Relaxed structures from a DFT study of cyclo[CCH2CH2CHCHCH2CH2CH] adsorbed on Ir(111)

They can include metastable forms and reference structures, such as a clean host or a free molecule. Learned potentials proposed many of the starting structures, and made any amorphous part.

A slab (C8H11Ir96), relaxed in rev-vdW-DF2 with the first 64 atoms held:
115
Lattice="10.9144 0 0 -5.4572 9.4522 0 0 0 30" pbc="T T F"
Ir 1.364 0.788 6
Ir 4.093 0.788 6
Ir 6.822 0.788 6
Ir 9.55 0.788 6
Ir 0 3.151 6
Ir 2.729 3.151 6
Ir 5.457 3.151 6
Ir 8.186 3.151 6
Ir -1.364 5.514 6
Ir 1.364 5.514 6
Ir 4.093 5.514 6
Ir 6.822 5.514 6
Ir -2.729 7.877 6
Ir 0 7.877 6
Ir 2.729 7.877 6
Ir 5.457 7.877 6
Ir 0 0 8.228
Ir 2.729 0 8.228
Ir 5.457 0 8.228
Ir 8.186 0 8.228
Ir -1.364 2.363 8.228
Ir 1.364 2.363 8.228
Ir 4.093 2.363 8.228
Ir 6.822 2.363 8.228
Ir -2.729 4.726 8.228
Ir 0 4.726 8.228
Ir 2.729 4.726 8.228
Ir 5.457 4.726 8.228
Ir -4.093 7.089 8.228
Ir -1.364 7.089 8.228
Ir 1.364 7.089 8.228
Ir 4.093 7.089 8.228
Ir 0 1.575 10.456
Ir 2.729 1.575 10.456
Ir 5.457 1.575 10.456
Ir 8.186 1.575 10.456
Ir -1.364 3.938 10.456
Ir 1.364 3.938 10.456
Ir 4.093 3.938 10.456
Ir 6.822 3.938 10.456
Ir -2.729 6.301 10.456
Ir 0 6.301 10.456
Ir 2.729 6.301 10.456
Ir 5.457 6.301 10.456
Ir -4.093 8.665 10.456
Ir -1.364 8.665 10.456
Ir 1.364 8.665 10.456
Ir 4.093 8.665 10.456
Ir 1.364 0.788 12.684
Ir 4.093 0.788 12.684
Ir 6.822 0.788 12.684
Ir 9.55 0.788 12.684
Ir 0 3.151 12.684
Ir 2.729 3.151 12.684
Ir 5.457 3.151 12.684
Ir 8.186 3.151 12.684
Ir -1.364 5.514 12.684
Ir 1.364 5.514 12.684
Ir 4.093 5.514 12.684
Ir 6.822 5.514 12.684
Ir -2.729 7.877 12.684
Ir 0 7.877 12.684
Ir 2.729 7.877 12.684
Ir 5.457 7.877 12.684
Ir 5.468 0.031 14.925
Ir 8.178 0.004 14.893
Ir 1.373 2.353 14.917
Ir 4.11 2.368 14.908
Ir 6.814 2.36 14.917
Ir 9.533 2.351 14.9
Ir 0 4.717 14.893
Ir 2.747 4.712 14.916
Ir 5.449 4.698 14.916
Ir 8.175 4.709 14.908
Ir -1.356 7.087 14.894
Ir 1.371 7.089 14.897
Ir 4.096 7.078 14.904
Ir 6.822 7.076 14.89
Ir -2.712 9.449 14.892
Ir 5.456 9.448 14.893
Ir 2.715 1.545 17.059
Ir -0.018 1.56 17.081
Ir -1.323 3.94 17.06
Ir 1.361 3.929 17.073
Ir 6.863 3.993 17.13
Ir -2.707 6.318 17.076
Ir 0.012 6.287 17.077
Ir 2.735 6.297 17.08
Ir 5.468 6.312 17.072
Ir -4.087 8.648 17.075
Ir -1.352 8.64 17.071
Ir 1.379 8.613 17.071
Ir 4.106 8.648 17.084
Ir 8.184 1.525 17.174
Ir 4.099 3.934 17.187
Ir 5.454 1.575 17.374
C 7.034 1.915 18.83
C 7.225 3.369 19.121
H 3.438 1.405 19.178
C 4.435 1.917 19.254
C 4.157 3.398 19.281
H 8.307 3.533 19.311
H 3.092 3.573 19.514
H 1.421 9.399 19.696
H 4.81 5.355 19.811
C 6.72 0.998 19.992
C 4.988 4.322 20.154
C 6.497 4.069 20.262
C 5.231 1.212 20.375
H 7.002 5.035 20.423
H 4.769 0.231 20.562
H 7.398 1.21 20.839
H 6.705 3.472 21.171
H 4.564 4.28 21.177
H 5.136 1.794 21.307

A slab (C8H11Ir96), relaxed in rev-vdW-DF2 with the first 64 atoms held:
115
Lattice="10.9144 0 0 -5.4572 9.4522 0 0 0 30" pbc="T T F"
Ir 1.364 0.788 6
Ir 4.093 0.788 6
Ir 6.822 0.788 6
Ir 9.55 0.788 6
Ir 0 3.151 6
Ir 2.729 3.151 6
Ir 5.457 3.151 6
Ir 8.186 3.151 6
Ir -1.364 5.514 6
Ir 1.364 5.514 6
Ir 4.093 5.514 6
Ir 6.822 5.514 6
Ir -2.729 7.877 6
Ir 0 7.877 6
Ir 2.729 7.877 6
Ir 5.457 7.877 6
Ir 0 0 8.228
Ir 2.729 0 8.228
Ir 5.457 0 8.228
Ir 8.186 0 8.228
Ir -1.364 2.363 8.228
Ir 1.364 2.363 8.228
Ir 4.093 2.363 8.228
Ir 6.822 2.363 8.228
Ir -2.729 4.726 8.228
Ir 0 4.726 8.228
Ir 2.729 4.726 8.228
Ir 5.457 4.726 8.228
Ir -4.093 7.089 8.228
Ir -1.364 7.089 8.228
Ir 1.364 7.089 8.228
Ir 4.093 7.089 8.228
Ir 0 1.575 10.456
Ir 2.729 1.575 10.456
Ir 5.457 1.575 10.456
Ir 8.186 1.575 10.456
Ir -1.364 3.938 10.456
Ir 1.364 3.938 10.456
Ir 4.093 3.938 10.456
Ir 6.822 3.938 10.456
Ir -2.729 6.301 10.456
Ir 0 6.301 10.456
Ir 2.729 6.301 10.456
Ir 5.457 6.301 10.456
Ir -4.093 8.665 10.456
Ir -1.364 8.665 10.456
Ir 1.364 8.665 10.456
Ir 4.093 8.665 10.456
Ir 1.364 0.788 12.684
Ir 4.093 0.788 12.684
Ir 6.822 0.788 12.684
Ir 9.55 0.788 12.684
Ir 0 3.151 12.684
Ir 2.729 3.151 12.684
Ir 5.457 3.151 12.684
Ir 8.186 3.151 12.684
Ir -1.364 5.514 12.684
Ir 1.364 5.514 12.684
Ir 4.093 5.514 12.684
Ir 6.822 5.514 12.684
Ir -2.729 7.877 12.684
Ir 0 7.877 12.684
Ir 2.729 7.877 12.684
Ir 5.457 7.877 12.684
Ir 0.014 0.005 14.893
Ir 2.738 0.008 14.897
Ir 5.454 0.007 14.894
Ir -1.353 2.367 14.895
Ir 1.386 2.377 14.913
Ir 6.819 2.367 14.886
Ir -2.727 4.727 14.905
Ir 0.008 4.721 14.902
Ir 2.74 4.705 14.925
Ir 5.445 4.712 14.913
Ir -1.361 7.091 14.892
Ir 1.367 7.078 14.89
Ir 4.095 7.072 14.894
Ir 6.819 7.086 14.916
Ir 2.736 9.45 14.887
Ir 4.092 2.392 14.958
Ir 5.538 1.528 17.074
Ir -0.012 1.559 17.068
Ir 2.735 1.576 17.144
Ir 8.212 1.561 17.081
Ir -1.351 3.934 17.076
Ir 6.877 3.917 17.071
Ir -2.707 6.307 17.08
Ir 0.003 6.307 17.076
Ir 2.715 6.327 17.055
Ir 5.475 6.31 17.064
Ir -4.071 8.677 17.081
Ir -1.349 8.657 17.07
Ir 1.387 8.656 17.072
Ir 4.111 8.662 17.075
Ir 1.352 3.974 17.186
Ir 4.186 3.878 17.609
C 2.946 2.576 18.886
C 1.759 3.41 19.201
H 4.934 6.058 19.21
C 4.327 5.14 19.4
H 0.907 2.764 19.493
H 6.219 4.159 19.482
H 2.6 6.361 19.486
H 4.224 1.017 19.63
C 5.138 3.978 19.592
C 3.725 1.92 20.014
C 3.034 5.522 20.077
C 1.948 4.462 20.291
H 0.99 4.981 20.455
C 4.795 2.875 20.57
H 3.016 1.595 20.797
H 5.708 2.309 20.808
H 3.29 5.977 21.055
H 2.158 3.91 21.229
H 4.456 3.346 21.51

A slab (C8H11Ir96), relaxed in rev-vdW-DF2 with the first 64 atoms held:
115
Lattice="10.9144 0 0 -5.4572 9.4522 0 0 0 30" pbc="T T F"
Ir 1.364 0.788 6
Ir 4.093 0.788 6
Ir 6.822 0.788 6
Ir 9.55 0.788 6
Ir 0 3.151 6
Ir 2.729 3.151 6
Ir 5.457 3.151 6
Ir 8.186 3.151 6
Ir -1.364 5.514 6
Ir 1.364 5.514 6
Ir 4.093 5.514 6
Ir 6.822 5.514 6
Ir -2.729 7.877 6
Ir 0 7.877 6
Ir 2.729 7.877 6
Ir 5.457 7.877 6
Ir 0 0 8.228
Ir 2.729 0 8.228
Ir 5.457 0 8.228
Ir 8.186 0 8.228
Ir -1.364 2.363 8.228
Ir 1.364 2.363 8.228
Ir 4.093 2.363 8.228
Ir 6.822 2.363 8.228
Ir -2.729 4.726 8.228
Ir 0 4.726 8.228
Ir 2.729 4.726 8.228
Ir 5.457 4.726 8.228
Ir -4.093 7.089 8.228
Ir -1.364 7.089 8.228
Ir 1.364 7.089 8.228
Ir 4.093 7.089 8.228
Ir 0 1.575 10.456
Ir 2.729 1.575 10.456
Ir 5.457 1.575 10.456
Ir 8.186 1.575 10.456
Ir -1.364 3.938 10.456
Ir 1.364 3.938 10.456
Ir 4.093 3.938 10.456
Ir 6.822 3.938 10.456
Ir -2.729 6.301 10.456
Ir 0 6.301 10.456
Ir 2.729 6.301 10.456
Ir 5.457 6.301 10.456
Ir -4.093 8.665 10.456
Ir -1.364 8.665 10.456
Ir 1.364 8.665 10.456
Ir 4.093 8.665 10.456
Ir 1.364 0.788 12.684
Ir 4.093 0.788 12.684
Ir 6.822 0.788 12.684
Ir 9.55 0.788 12.684
Ir 0 3.151 12.684
Ir 2.729 3.151 12.684
Ir 5.457 3.151 12.684
Ir 8.186 3.151 12.684
Ir -1.364 5.514 12.684
Ir 1.364 5.514 12.684
Ir 4.093 5.514 12.684
Ir 6.822 5.514 12.684
Ir -2.729 7.877 12.684
Ir 0 7.877 12.684
Ir 2.729 7.877 12.684
Ir 5.457 7.877 12.684
Ir 2.745 0 14.888
Ir 8.182 0.002 14.887
Ir 4.108 2.34 14.916
Ir -1.368 2.378 14.892
Ir 1.364 2.363 14.889
Ir 6.813 2.36 14.914
Ir -2.724 4.742 14.926
Ir 0.001 4.743 14.922
Ir 2.736 4.712 14.9
Ir 5.47 4.712 14.899
Ir -4.072 7.085 14.907
Ir -1.376 7.089 14.902
Ir 1.364 7.081 14.9
Ir 4.103 7.081 14.896
Ir -5.446 9.451 14.888
Ir -0.007 9.45 14.926
Ir -4.141 8.651 17.043
Ir 2.741 1.541 17.143
Ir -0.002 1.579 17.063
Ir 8.208 1.572 17.079
Ir -1.353 3.915 17.078
Ir 1.4 3.894 17.076
Ir 4.106 3.937 17.084
Ir 6.824 3.926 17.096
Ir 0.035 6.271 17.113
Ir 2.781 6.282 17.07
Ir 5.473 6.275 17.085
Ir 1.46 8.668 17.051
Ir 4.109 8.662 17.07
Ir -1.311 8.635 17.222
Ir 5.507 1.557 17.262
Ir -2.754 6.307 17.263
C 3.411 0.461 18.752
H -0.009 6.396 18.832
C -0.728 7.453 18.9
H -4.064 9.254 19.143
C 4.676 1.082 19.231
C -2.065 6.886 19.274
H 1.227 8.162 19.372
H 4.517 2.083 19.669
H -1.994 5.892 19.75
C -3.075 9.268 19.677
C 0.227 8.196 19.861
C 5.407 0.207 20.248
C -2.835 7.831 20.19
H -3.813 7.39 20.44
H 2.198 0.492 20.534
H 6.367 0.671 20.523
H 0.34 7.594 20.784
H -2.264 7.875 21.138
H 4.783 0.228 21.163

A slab (C8H11Ir96), relaxed in rev-vdW-DF2 with the first 64 atoms held:
115
Lattice="10.9144 0 0 -5.4572 9.4522 0 0 0 30" pbc="T T F"
Ir 1.364 0.788 6
Ir 4.093 0.788 6
Ir 6.822 0.788 6
Ir 9.55 0.788 6
Ir 0 3.151 6
Ir 2.729 3.151 6
Ir 5.457 3.151 6
Ir 8.186 3.151 6
Ir -1.364 5.514 6
Ir 1.364 5.514 6
Ir 4.093 5.514 6
Ir 6.822 5.514 6
Ir -2.729 7.877 6
Ir 0 7.877 6
Ir 2.729 7.877 6
Ir 5.457 7.877 6
Ir 0 0 8.228
Ir 2.729 0 8.228
Ir 5.457 0 8.228
Ir 8.186 0 8.228
Ir -1.364 2.363 8.228
Ir 1.364 2.363 8.228
Ir 4.093 2.363 8.228
Ir 6.822 2.363 8.228
Ir -2.729 4.726 8.228
Ir 0 4.726 8.228
Ir 2.729 4.726 8.228
Ir 5.457 4.726 8.228
Ir -4.093 7.089 8.228
Ir -1.364 7.089 8.228
Ir 1.364 7.089 8.228
Ir 4.093 7.089 8.228
Ir 0 1.575 10.456
Ir 2.729 1.575 10.456
Ir 5.457 1.575 10.456
Ir 8.186 1.575 10.456
Ir -1.364 3.938 10.456
Ir 1.364 3.938 10.456
Ir 4.093 3.938 10.456
Ir 6.822 3.938 10.456
Ir -2.729 6.301 10.456
Ir 0 6.301 10.456
Ir 2.729 6.301 10.456
Ir 5.457 6.301 10.456
Ir -4.093 8.665 10.456
Ir -1.364 8.665 10.456
Ir 1.364 8.665 10.456
Ir 4.093 8.665 10.456
Ir 1.364 0.788 12.684
Ir 4.093 0.788 12.684
Ir 6.822 0.788 12.684
Ir 9.55 0.788 12.684
Ir 0 3.151 12.684
Ir 2.729 3.151 12.684
Ir 5.457 3.151 12.684
Ir 8.186 3.151 12.684
Ir -1.364 5.514 12.684
Ir 1.364 5.514 12.684
Ir 4.093 5.514 12.684
Ir 6.822 5.514 12.684
Ir -2.729 7.877 12.684
Ir 0 7.877 12.684
Ir 2.729 7.877 12.684
Ir 5.457 7.877 12.684
Ir 0.015 0.022 14.91
Ir 2.731 0.025 14.907
Ir 5.456 0.004 14.894
Ir 8.198 0.002 14.892
Ir -1.339 2.361 14.915
Ir 1.373 2.372 14.936
Ir 4.078 2.368 14.928
Ir 6.82 2.359 14.904
Ir 0.014 4.713 14.905
Ir 2.732 4.71 14.911
Ir 5.447 4.706 14.91
Ir 8.189 4.709 14.903
Ir -1.363 7.08 14.899
Ir 1.369 7.08 14.888
Ir 4.101 7.082 14.898
Ir 6.822 7.084 14.893
Ir -4.076 8.592 17.048
Ir 5.486 1.55 17.081
Ir 8.197 1.558 17.08
Ir -1.368 3.934 17.076
Ir 6.834 3.925 17.081
Ir -2.723 6.279 17.078
Ir -0.001 6.309 17.068
Ir 2.748 6.348 17.061
Ir 5.463 6.283 17.076
Ir -1.332 8.637 17.07
Ir 1.379 8.661 17.076
Ir 4.102 8.657 17.075
Ir 2.744 1.499 17.189
Ir 0.016 1.569 17.2
Ir 4.105 3.917 17.179
Ir 1.368 3.972 17.235
C 1.95 3.978 19.047
C 2.084 1.095 19.218
C 3.41 3.938 19.204
H -3.334 9.438 19.239
C 0.607 1.452 19.275
H 0.023 0.562 19.565
H 3.768 4.921 19.57
H 4.918 2.515 19.74
H -0.887 2.873 19.879
C 3.935 2.823 20.132
C 0.141 2.602 20.166
C 1.028 3.878 20.212
H 0.374 4.767 20.2
C 3.047 1.573 20.324
H 3.729 0.735 20.538
H 4.135 3.257 21.129
H 1.609 3.909 21.149
H 2.437 1.704 21.237
H 0.075 2.218 21.202

A slab (C8H11Ir96), relaxed in rev-vdW-DF2 with the first 64 atoms held:
115
Lattice="10.9144 0 0 -5.4572 9.4522 0 0 0 30" pbc="T T F"
Ir 1.364 0.788 6
Ir 4.093 0.788 6
Ir 6.822 0.788 6
Ir 9.55 0.788 6
Ir 0 3.151 6
Ir 2.729 3.151 6
Ir 5.457 3.151 6
Ir 8.186 3.151 6
Ir -1.364 5.514 6
Ir 1.364 5.514 6
Ir 4.093 5.514 6
Ir 6.822 5.514 6
Ir -2.729 7.877 6
Ir 0 7.877 6
Ir 2.729 7.877 6
Ir 5.457 7.877 6
Ir 0 0 8.228
Ir 2.729 0 8.228
Ir 5.457 0 8.228
Ir 8.186 0 8.228
Ir -1.364 2.363 8.228
Ir 1.364 2.363 8.228
Ir 4.093 2.363 8.228
Ir 6.822 2.363 8.228
Ir -2.729 4.726 8.228
Ir 0 4.726 8.228
Ir 2.729 4.726 8.228
Ir 5.457 4.726 8.228
Ir -4.093 7.089 8.228
Ir -1.364 7.089 8.228
Ir 1.364 7.089 8.228
Ir 4.093 7.089 8.228
Ir 0 1.575 10.456
Ir 2.729 1.575 10.456
Ir 5.457 1.575 10.456
Ir 8.186 1.575 10.456
Ir -1.364 3.938 10.456
Ir 1.364 3.938 10.456
Ir 4.093 3.938 10.456
Ir 6.822 3.938 10.456
Ir -2.729 6.301 10.456
Ir 0 6.301 10.456
Ir 2.729 6.301 10.456
Ir 5.457 6.301 10.456
Ir -4.093 8.665 10.456
Ir -1.364 8.665 10.456
Ir 1.364 8.665 10.456
Ir 4.093 8.665 10.456
Ir 1.364 0.788 12.684
Ir 4.093 0.788 12.684
Ir 6.822 0.788 12.684
Ir 9.55 0.788 12.684
Ir 0 3.151 12.684
Ir 2.729 3.151 12.684
Ir 5.457 3.151 12.684
Ir 8.186 3.151 12.684
Ir -1.364 5.514 12.684
Ir 1.364 5.514 12.684
Ir 4.093 5.514 12.684
Ir 6.822 5.514 12.684
Ir -2.729 7.877 12.684
Ir 0 7.877 12.684
Ir 2.729 7.877 12.684
Ir 5.457 7.877 12.684
Ir 2.732 0.002 14.896
Ir -1.355 2.362 14.897
Ir 1.376 2.369 14.906
Ir 4.096 2.374 14.906
Ir 6.823 2.36 14.895
Ir 0.012 4.726 14.895
Ir 2.735 4.724 14.919
Ir 5.448 4.72 14.897
Ir 8.186 4.717 14.911
Ir -1.355 7.081 14.896
Ir 1.377 7.074 14.91
Ir 4.09 7.072 14.909
Ir 6.818 7.077 14.9
Ir 0.005 9.445 14.906
Ir 2.731 9.443 14.893
Ir 5.459 9.445 14.903
Ir 2.745 1.512 17.065
Ir 0 1.558 17.082
Ir 5.479 1.558 17.085
Ir 8.2 1.569 17.079
Ir -1.338 3.92 17.081
Ir 6.82 3.92 17.081
Ir -2.712 6.288 17.079
Ir -0.007 6.294 17.07
Ir 5.487 6.298 17.073
Ir -4.081 8.648 17.079
Ir -1.353 8.642 17.081
Ir 1.375 8.67 17.081
Ir 4.106 8.669 17.08
Ir 1.375 3.915 17.177
Ir 4.088 3.908 17.213
Ir 2.732 6.338 17.184
C 2.704 4.127 18.792
H 5.508 6.286 19.13
C 2.663 5.571 19.183
H 2.732 2.041 19.37
H 1.644 5.838 19.525
C 2.605 3.041 19.848
H 6.705 4.383 19.922
C 5.124 5.859 20.118
H 3.524 7.268 20.145
C 5.645 4.464 20.206
C 3.637 6.172 20.209
H 1.579 3.044 20.261
H 5.637 2.408 20.527
C 5.037 3.323 20.579
H 5.674 6.498 20.836
C 3.615 3.158 21.018
H 3.27 5.905 21.216
H 3.52 2.241 21.621
H 3.305 3.987 21.669
